Relaxed structures from a DFT study of HCO adsorbed on Ru(10-15) precovered with 0.6 cymene per nm²

They can include metastable forms and reference structures, such as a clean host or a free molecule. Learned potentials proposed many of the starting structures, and made any amorphous part.

A slab (C11H15ORu100), relaxed in rev-vdW-DF2 with the first 50 atoms held:
127
Lattice="14.2115 0 0 -6.4626 11.9131 0 0 0 25" pbc="T T F"
Ru 7.378 0.919 6
Ru 6.086 3.301 6
Ru 4.793 5.684 6
Ru 3.501 8.067 6
Ru 2.208 10.449 6
Ru 0.273 0.148 6.134
Ru -1.02 2.53 6.134
Ru -2.312 4.913 6.134
Ru -3.605 7.296 6.134
Ru -4.897 9.678 6.134
Ru 4.793 1.058 6.803
Ru 3.501 3.441 6.803
Ru 2.208 5.824 6.803
Ru 0.916 8.206 6.803
Ru -0.377 10.589 6.803
Ru 11.899 0.287 6.937
Ru 10.607 2.67 6.937
Ru 9.314 5.053 6.937
Ru 8.022 7.435 6.937
Ru 6.729 9.818 6.937
Ru 2.208 1.198 7.607
Ru 0.916 3.581 7.607
Ru -0.377 5.963 7.607
Ru -1.669 8.346 7.607
Ru -2.962 10.729 7.607
Ru 9.314 0.427 7.741
Ru 8.022 2.81 7.741
Ru 6.729 5.192 7.741
Ru 5.437 7.575 7.741
Ru 4.144 9.957 7.741
Ru -0.377 1.338 8.411
Ru -1.669 3.72 8.411
Ru -2.962 6.103 8.411
Ru -4.254 8.485 8.411
Ru -5.547 10.868 8.411
Ru 6.729 0.567 8.544
Ru 5.437 2.949 8.544
Ru 4.144 5.332 8.544
Ru 2.852 7.714 8.544
Ru 1.559 10.097 8.544
Ru 11.25 1.477 9.214
Ru 9.957 3.86 9.214
Ru 8.665 6.242 9.214
Ru 7.372 8.625 9.214
Ru 6.08 11.008 9.214
Ru 4.144 0.706 9.348
Ru 2.852 3.089 9.348
Ru 1.559 5.471 9.348
Ru 0.267 7.854 9.348
Ru -1.026 10.237 9.348
Ru 8.676 1.622 10.011
Ru 7.38 4.005 10.007
Ru 6.09 6.386 10.01
Ru 4.795 8.768 10.009
Ru 3.501 11.153 10.007
Ru 1.564 0.855 10.123
Ru 0.28 3.226 10.126
Ru -1.017 5.617 10.114
Ru -2.309 8 10.127
Ru -3.597 10.378 10.12
Ru 6.083 1.758 10.796
Ru 4.79 4.142 10.796
Ru 3.493 6.521 10.798
Ru 2.202 8.908 10.797
Ru 0.914 11.286 10.797
Ru 11.878 3.379 10.943
Ru 10.572 5.745 10.912
Ru 13.183 0.968 10.956
Ru 9.288 8.133 10.955
Ru 8.018 10.507 10.956
Ru 3.481 1.889 11.643
Ru 0.895 6.651 11.647
Ru -1.688 11.417 11.647
Ru 10.596 1.117 11.717
Ru 9.297 3.497 11.734
Ru 2.182 4.268 11.651
Ru 8.012 5.882 11.731
Ru 6.709 8.252 11.714
Ru -0.405 9.026 11.652
Ru 5.408 10.656 11.709
Ru 0.855 2.036 12.334
Ru -0.389 4.42 12.323
Ru -1.701 6.789 12.334
Ru -2.993 9.145 12.331
Ru -4.245 11.574 12.319
Ru 7.972 1.236 12.475
Ru 6.68 3.628 12.471
Ru 5.382 6.001 12.472
Ru 4.089 8.389 12.474
Ru 2.797 10.773 12.471
Ru 12.595 2.242 13.116
Ru 10.034 6.937 13.09
Ru 5.503 1.442 13.234
Ru 4.192 3.81 13.232
Ru 11.323 4.545 13.17
Ru 2.9 6.189 13.237
Ru 1.601 8.581 13.235
Ru 8.709 9.33 13.163
Ru 0.313 10.963 13.233
Ru 7.395 11.713 13.16
H 3.085 0.216 14.273
H 4.659 9.401 14.693
C 11.579 3.739 14.942
O 12.199 2.632 15.128
H 5.582 7.913 15.097
C 7.977 9.051 15.243
C 6.736 9.739 15.183
C 6.707 11.164 15.2
C 2.737 0.087 15.348
H 1.911 2.119 15.269
C 5.461 8.979 15.333
C -5.003 9.793 15.288
C -5.023 11.224 15.294
C -6.275 11.906 15.305
H 5.761 11.667 15.417
H 7.972 7.987 15.495
H -2.31 10.327 15.502
H 0.14 1.04 15.6
H -4.09 9.274 15.575
C 2.589 1.509 15.887
H 3.57 2.009 15.873
H 11.138 4.196 15.86
C -2.582 11.249 16.037
H -1.684 11.886 16.052
H 5.099 9.067 16.373
H 2.217 1.507 16.925
H -2.842 10.996 17.078

A slab (C11H15ORu100), relaxed in rev-vdW-DF2 with the first 50 atoms held:
127
Lattice="14.2115 0 0 -6.4626 11.9131 0 0 0 25" pbc="T T F"
Ru 7.378 0.919 6
Ru 6.086 3.301 6
Ru 4.793 5.684 6
Ru 3.501 8.067 6
Ru 2.208 10.449 6
Ru 0.273 0.148 6.134
Ru -1.02 2.53 6.134
Ru -2.312 4.913 6.134
Ru -3.605 7.296 6.134
Ru -4.897 9.678 6.134
Ru 4.793 1.058 6.803
Ru 3.501 3.441 6.803
Ru 2.208 5.824 6.803
Ru 0.916 8.206 6.803
Ru -0.377 10.589 6.803
Ru 11.899 0.287 6.937
Ru 10.607 2.67 6.937
Ru 9.314 5.053 6.937
Ru 8.022 7.435 6.937
Ru 6.729 9.818 6.937
Ru 2.208 1.198 7.607
Ru 0.916 3.581 7.607
Ru -0.377 5.963 7.607
Ru -1.669 8.346 7.607
Ru -2.962 10.729 7.607
Ru 9.314 0.427 7.741
Ru 8.022 2.81 7.741
Ru 6.729 5.192 7.741
Ru 5.437 7.575 7.741
Ru 4.144 9.957 7.741
Ru -0.377 1.338 8.411
Ru -1.669 3.72 8.411
Ru -2.962 6.103 8.411
Ru -4.254 8.485 8.411
Ru -5.547 10.868 8.411
Ru 6.729 0.567 8.544
Ru 5.437 2.949 8.544
Ru 4.144 5.332 8.544
Ru 2.852 7.714 8.544
Ru 1.559 10.097 8.544
Ru 11.25 1.477 9.214
Ru 9.957 3.86 9.214
Ru 8.665 6.242 9.214
Ru 7.372 8.625 9.214
Ru 6.08 11.008 9.214
Ru 4.144 0.706 9.348
Ru 2.852 3.089 9.348
Ru 1.559 5.471 9.348
Ru 0.267 7.854 9.348
Ru -1.026 10.237 9.348
Ru 8.668 1.619 9.989
Ru 7.377 3.993 10.012
Ru 6.083 6.385 10.003
Ru 4.795 8.769 10.007
Ru 3.495 11.152 10.009
Ru 1.571 0.853 10.127
Ru 0.279 3.231 10.112
Ru -1.017 5.621 10.122
Ru -2.308 7.997 10.126
Ru -3.603 10.381 10.127
Ru 6.082 1.758 10.813
Ru 4.782 4.145 10.797
Ru 3.494 6.52 10.799
Ru 2.206 8.898 10.797
Ru 0.908 11.29 10.814
Ru 13.172 1.001 10.948
Ru 11.892 3.363 10.946
Ru 9.313 8.129 10.931
Ru 10.594 5.746 10.962
Ru 8.009 10.506 10.953
Ru 3.488 1.887 11.644
Ru 2.183 4.267 11.649
Ru 0.891 6.65 11.644
Ru -0.397 9.041 11.648
Ru -1.698 11.417 11.646
Ru 8 5.861 11.71
Ru 6.686 8.263 11.717
Ru 5.409 10.646 11.725
Ru 10.62 1.086 11.769
Ru 9.289 3.54 11.765
Ru 0.879 2.028 12.338
Ru -0.394 4.407 12.32
Ru -1.686 6.771 12.335
Ru -2.951 9.184 12.328
Ru -4.303 11.578 12.331
Ru 7.975 1.243 12.53
Ru 6.635 3.647 12.48
Ru 5.383 6.002 12.472
Ru 4.096 8.391 12.473
Ru 2.795 10.722 12.48
Ru 12.596 2.227 13.128
Ru 11.338 4.569 13.126
Ru 8.703 9.353 13.143
Ru 7.414 11.755 13.09
Ru 5.465 1.425 13.244
Ru 4.181 3.813 13.239
Ru 2.902 6.202 13.238
Ru 10.006 6.965 13.16
Ru 1.595 8.569 13.236
Ru 0.301 10.947 13.246
C 9.82 2.242 13.307
H 8.97 1.779 14.027
O 10.765 2.748 14.166
H 6.916 7.366 14.723
C 7.949 7.696 14.874
H -6.271 11.78 15.034
C 8.951 6.677 15.062
C -3.629 8.459 15.099
H 6.161 9.733 15.124
H 8.631 5.644 15.219
H -2.587 8.79 15.166
C 8.172 9.068 15.226
C -4.663 9.474 15.19
C 10.306 7.073 15.323
H -4.36 10.48 15.485
H -1.871 6.415 15.65
H 11.122 5.106 15.724
C 7.025 9.88 15.8
C 7.324 11.377 15.891
H 12.867 0.056 15.983
C -2.895 6.166 15.966
H -6.244 11.612 16.756
H -2.944 6.26 17.066
H 6.335 8.286 17.131
C 6.635 9.341 17.188
H 5.79 9.914 17.598
H 7.481 9.424 17.889

A slab (C11H15ORu100), relaxed in rev-vdW-DF2 with the first 50 atoms held:
127
Lattice="14.2115 0 0 -6.4626 11.9131 0 0 0 25" pbc="T T F"
Ru 7.378 0.919 6
Ru 6.086 3.301 6
Ru 4.793 5.684 6
Ru 3.501 8.067 6
Ru 2.208 10.449 6
Ru 0.273 0.148 6.134
Ru -1.02 2.53 6.134
Ru -2.312 4.913 6.134
Ru -3.605 7.296 6.134
Ru -4.897 9.678 6.134
Ru 4.793 1.058 6.803
Ru 3.501 3.441 6.803
Ru 2.208 5.824 6.803
Ru 0.916 8.206 6.803
Ru -0.377 10.589 6.803
Ru 11.899 0.287 6.937
Ru 10.607 2.67 6.937
Ru 9.314 5.053 6.937
Ru 8.022 7.435 6.937
Ru 6.729 9.818 6.937
Ru 2.208 1.198 7.607
Ru 0.916 3.581 7.607
Ru -0.377 5.963 7.607
Ru -1.669 8.346 7.607
Ru -2.962 10.729 7.607
Ru 9.314 0.427 7.741
Ru 8.022 2.81 7.741
Ru 6.729 5.192 7.741
Ru 5.437 7.575 7.741
Ru 4.144 9.957 7.741
Ru -0.377 1.338 8.411
Ru -1.669 3.72 8.411
Ru -2.962 6.103 8.411
Ru -4.254 8.485 8.411
Ru -5.547 10.868 8.411
Ru 6.729 0.567 8.544
Ru 5.437 2.949 8.544
Ru 4.144 5.332 8.544
Ru 2.852 7.714 8.544
Ru 1.559 10.097 8.544
Ru 11.25 1.477 9.214
Ru 9.957 3.86 9.214
Ru 8.665 6.242 9.214
Ru 7.372 8.625 9.214
Ru 6.08 11.008 9.214
Ru 4.144 0.706 9.348
Ru 2.852 3.089 9.348
Ru 1.559 5.471 9.348
Ru 0.267 7.854 9.348
Ru -1.026 10.237 9.348
Ru 8.669 1.621 9.988
Ru 7.377 4 10.011
Ru 6.087 6.386 10.006
Ru 4.793 8.767 10.005
Ru 3.492 11.154 10.007
Ru 1.568 0.854 10.125
Ru 0.278 3.227 10.122
Ru -1.014 5.616 10.109
Ru -2.308 8 10.125
Ru -3.6 10.376 10.122
Ru 6.079 1.755 10.811
Ru 4.782 4.147 10.795
Ru 3.492 6.522 10.8
Ru 2.201 8.899 10.798
Ru 0.912 11.288 10.812
Ru 11.888 3.372 10.94
Ru 10.599 5.728 10.947
Ru 13.18 0.984 10.966
Ru 9.289 8.129 10.955
Ru 8.011 10.521 10.957
Ru 3.488 1.886 11.644
Ru 2.177 4.269 11.647
Ru 0.887 6.653 11.648
Ru -0.4 9.043 11.647
Ru -1.688 11.418 11.641
Ru 8 5.88 11.732
Ru 6.704 8.253 11.718
Ru 5.405 10.656 11.705
Ru 10.619 1.09 11.769
Ru 9.289 3.543 11.77
Ru 0.872 2.043 12.34
Ru -0.4 4.414 12.322
Ru -1.705 6.785 12.338
Ru -2.994 9.134 12.332
Ru -4.253 11.574 12.321
Ru 7.98 1.245 12.528
Ru 6.634 3.647 12.479
Ru 5.388 6.005 12.471
Ru 4.092 8.387 12.473
Ru 2.79 10.729 12.477
Ru 12.594 2.251 13.125
Ru 11.31 4.594 13.135
Ru 10.033 6.947 13.085
Ru 5.477 1.44 13.244
Ru 4.175 3.812 13.234
Ru 2.898 6.194 13.236
Ru 1.591 8.572 13.237
Ru 8.688 9.33 13.158
Ru 0.3 10.952 13.242
Ru 7.413 11.739 13.161
C 9.827 2.244 13.309
H 8.973 1.786 14.027
O 10.767 2.757 14.167
H 3.234 0.007 14.31
H 5.172 8.429 14.719
H 4.502 10.052 15.094
C 7.798 9.068 15.193
H -2.367 9.773 15.153
C 6.659 9.927 15.184
C 5.298 9.337 15.344
C -5.094 9.624 15.322
C -4.906 11.034 15.294
C 6.831 11.335 15.251
C -6.055 11.894 15.264
H 7.64 8.005 15.393
C -3.517 11.631 15.368
H 12.436 0.043 15.523
H 0.529 1.028 15.534
H -4.274 8.978 15.633
H 2.42 1.829 15.698
C -2.441 10.646 15.823
H -1.458 11.144 15.806
C 3.011 1.027 16.164
H 4.054 1.379 16.201
H 5.159 9.011 16.391
H -2.628 10.291 16.849
H 2.66 0.881 17.199

A slab (C11H15ORu100), relaxed in rev-vdW-DF2 with the first 50 atoms held:
127
Lattice="14.2115 0 0 -6.4626 11.9131 0 0 0 25" pbc="T T F"
Ru 7.378 0.919 6
Ru 6.086 3.301 6
Ru 4.793 5.684 6
Ru 3.501 8.067 6
Ru 2.208 10.449 6
Ru 0.273 0.148 6.134
Ru -1.02 2.53 6.134
Ru -2.312 4.913 6.134
Ru -3.605 7.296 6.134
Ru -4.897 9.678 6.134
Ru 4.793 1.058 6.803
Ru 3.501 3.441 6.803
Ru 2.208 5.824 6.803
Ru 0.916 8.206 6.803
Ru -0.377 10.589 6.803
Ru 11.899 0.287 6.937
Ru 10.607 2.67 6.937
Ru 9.314 5.053 6.937
Ru 8.022 7.435 6.937
Ru 6.729 9.818 6.937
Ru 2.208 1.198 7.607
Ru 0.916 3.581 7.607
Ru -0.377 5.963 7.607
Ru -1.669 8.346 7.607
Ru -2.962 10.729 7.607
Ru 9.314 0.427 7.741
Ru 8.022 2.81 7.741
Ru 6.729 5.192 7.741
Ru 5.437 7.575 7.741
Ru 4.144 9.957 7.741
Ru -0.377 1.338 8.411
Ru -1.669 3.72 8.411
Ru -2.962 6.103 8.411
Ru -4.254 8.485 8.411
Ru -5.547 10.868 8.411
Ru 6.729 0.567 8.544
Ru 5.437 2.949 8.544
Ru 4.144 5.332 8.544
Ru 2.852 7.714 8.544
Ru 1.559 10.097 8.544
Ru 11.25 1.477 9.214
Ru 9.957 3.86 9.214
Ru 8.665 6.242 9.214
Ru 7.372 8.625 9.214
Ru 6.08 11.008 9.214
Ru 4.144 0.706 9.348
Ru 2.852 3.089 9.348
Ru 1.559 5.471 9.348
Ru 0.267 7.854 9.348
Ru -1.026 10.237 9.348
Ru 8.669 1.621 9.988
Ru 7.377 4 10.011
Ru 6.087 6.386 10.005
Ru 4.793 8.767 10.005
Ru 3.492 11.154 10.007
Ru 1.568 0.855 10.125
Ru 0.278 3.227 10.121
Ru -1.015 5.616 10.109
Ru -2.308 8.001 10.125
Ru -3.6 10.376 10.122
Ru 6.08 1.754 10.811
Ru 4.782 4.147 10.795
Ru 3.492 6.521 10.8
Ru 2.201 8.899 10.798
Ru 0.913 11.288 10.812
Ru 11.888 3.372 10.94
Ru 10.599 5.728 10.947
Ru 13.179 0.983 10.967
Ru 9.289 8.129 10.954
Ru 8.012 10.52 10.957
Ru 3.489 1.887 11.643
Ru 2.177 4.269 11.647
Ru 0.887 6.653 11.648
Ru -0.4 9.043 11.647
Ru -1.689 11.418 11.642
Ru 8 5.88 11.732
Ru 6.704 8.252 11.717
Ru 5.405 10.656 11.706
Ru 10.619 1.09 11.768
Ru 9.289 3.543 11.77
Ru 0.871 2.042 12.34
Ru -0.4 4.415 12.321
Ru -1.705 6.786 12.338
Ru -2.994 9.135 12.333
Ru -4.253 11.575 12.321
Ru 7.98 1.245 12.528
Ru 6.635 3.647 12.479
Ru 5.388 6.004 12.471
Ru 4.091 8.387 12.473
Ru 2.79 10.728 12.478
Ru 12.594 2.253 13.125
Ru 11.31 4.594 13.134
Ru 10.032 6.947 13.085
Ru 5.478 1.439 13.243
Ru 4.176 3.812 13.234
Ru 2.897 6.193 13.236
Ru 1.591 8.572 13.237
Ru 8.691 9.332 13.159
Ru 0.299 10.952 13.242
Ru 7.408 11.736 13.161
C 9.827 2.243 13.31
H 8.973 1.785 14.027
O 10.766 2.757 14.168
H 3.194 0.066 14.295
H 5.257 8.314 14.727
H 4.521 9.914 15.075
C 7.852 9.066 15.207
C 6.68 9.876 15.185
C 6.792 11.291 15.239
C 5.343 9.233 15.341
C -5.063 9.68 15.312
H -2.334 9.942 15.274
C -4.938 11.1 15.298
C -6.12 11.907 15.28
H 7.74 8.001 15.425
C -3.573 11.752 15.365
H 2.278 1.942 15.542
H 5.905 11.876 15.493
H 0.415 1.043 15.56
H -4.213 9.071 15.615
C -2.473 10.835 15.903
H -1.514 11.377 15.904
C 2.891 1.198 16.071
H 3.918 1.594 16.098
H 5.205 8.918 16.391
H -2.688 10.514 16.935
H 2.529 1.109 17.108

A slab (C10H14Ru100), relaxed in rev-vdW-DF2 with the first 50 atoms held:
124
Lattice="14.2115 0 0 -6.4626 11.9131 0 0 0 25" pbc="T T F"
Ru 7.378 0.919 6
Ru 6.086 3.301 6
Ru 4.793 5.684 6
Ru 3.501 8.067 6
Ru 2.208 10.449 6
Ru 0.273 0.148 6.134
Ru -1.02 2.53 6.134
Ru -2.312 4.913 6.134
Ru -3.605 7.296 6.134
Ru -4.897 9.678 6.134
Ru 4.793 1.058 6.803
Ru 3.501 3.441 6.803
Ru 2.208 5.824 6.803
Ru 0.916 8.206 6.803
Ru -0.377 10.589 6.803
Ru 11.899 0.287 6.937
Ru 10.607 2.67 6.937
Ru 9.314 5.053 6.937
Ru 8.022 7.435 6.937
Ru 6.729 9.818 6.937
Ru 2.208 1.198 7.607
Ru 0.916 3.581 7.607
Ru -0.377 5.963 7.607
Ru -1.669 8.346 7.607
Ru -2.962 10.729 7.607
Ru 9.314 0.427 7.741
Ru 8.022 2.81 7.741
Ru 6.729 5.192 7.741
Ru 5.437 7.575 7.741
Ru 4.144 9.957 7.741
Ru -0.377 1.338 8.411
Ru -1.669 3.72 8.411
Ru -2.962 6.103 8.411
Ru -4.254 8.485 8.411
Ru -5.547 10.868 8.411
Ru 6.729 0.567 8.544
Ru 5.437 2.949 8.544
Ru 4.144 5.332 8.544
Ru 2.852 7.714 8.544
Ru 1.559 10.097 8.544
Ru 11.25 1.477 9.214
Ru 9.957 3.86 9.214
Ru 8.665 6.242 9.214
Ru 7.372 8.625 9.214
Ru 6.08 11.008 9.214
Ru 4.144 0.706 9.348
Ru 2.852 3.089 9.348
Ru 1.559 5.471 9.348
Ru 0.267 7.854 9.348
Ru -1.026 10.237 9.348
Ru 8.676 1.622 10.013
Ru 7.381 4 10.011
Ru 6.081 6.383 10.004
Ru 4.793 8.771 10.011
Ru 3.505 11.154 10.013
Ru 1.57 0.848 10.121
Ru 0.28 3.233 10.112
Ru -1.015 5.618 10.121
Ru -2.31 7.997 10.122
Ru -3.602 10.382 10.124
Ru 6.081 1.76 10.796
Ru 4.786 4.141 10.797
Ru 3.495 6.522 10.797
Ru 2.205 8.904 10.798
Ru 0.909 11.287 10.796
Ru 13.171 0.984 10.939
Ru 11.88 3.357 10.944
Ru 10.588 5.752 10.947
Ru 9.306 8.132 10.929
Ru 8.011 10.503 10.956
Ru 3.476 1.889 11.648
Ru 0.893 6.649 11.648
Ru -0.399 9.032 11.65
Ru -1.695 11.418 11.647
Ru 10.585 1.112 11.749
Ru 9.295 3.5 11.735
Ru 2.184 4.27 11.652
Ru 7.998 5.866 11.713
Ru 6.693 8.265 11.713
Ru 5.416 10.646 11.734
Ru 0.875 2.029 12.326
Ru -0.412 4.396 12.329
Ru -1.679 6.771 12.325
Ru -2.964 9.188 12.321
Ru -4.286 11.578 12.327
Ru 7.968 1.241 12.474
Ru 6.675 3.624 12.472
Ru 5.378 6 12.471
Ru 4.091 8.388 12.473
Ru 2.8 10.769 12.474
Ru 12.582 2.207 13.087
Ru 11.317 4.563 13.091
Ru 10.007 6.964 13.147
Ru 7.417 11.762 13.095
Ru 5.484 1.428 13.234
Ru 4.196 3.813 13.237
Ru 2.902 6.202 13.237
Ru 1.604 8.581 13.235
Ru 8.704 9.348 13.157
Ru 0.314 10.962 13.236
H 6.753 7.649 14.712
C 7.826 7.832 14.828
C 8.693 6.674 14.924
H 8.231 5.685 14.97
H -6.071 11.904 15.033
C -3.65 8.174 15.14
C -4.542 9.334 15.185
C 10.063 6.847 15.309
H -2.581 8.352 15.292
C 8.252 9.128 15.26
H 6.321 10.002 15.322
H 10.623 4.754 15.444
H -4.105 10.29 15.479
H -2.25 5.916 15.762
C 10.885 5.737 15.897
C 7.25 10.055 15.922
C 7.704 11.511 15.993
H 13.341 0.259 16.289
H -5.684 11.647 16.715
H 10.689 5.631 16.979
H 6.538 8.51 17.3
C 6.93 9.536 17.335
H 6.176 10.175 17.818
H 7.836 9.538 17.962
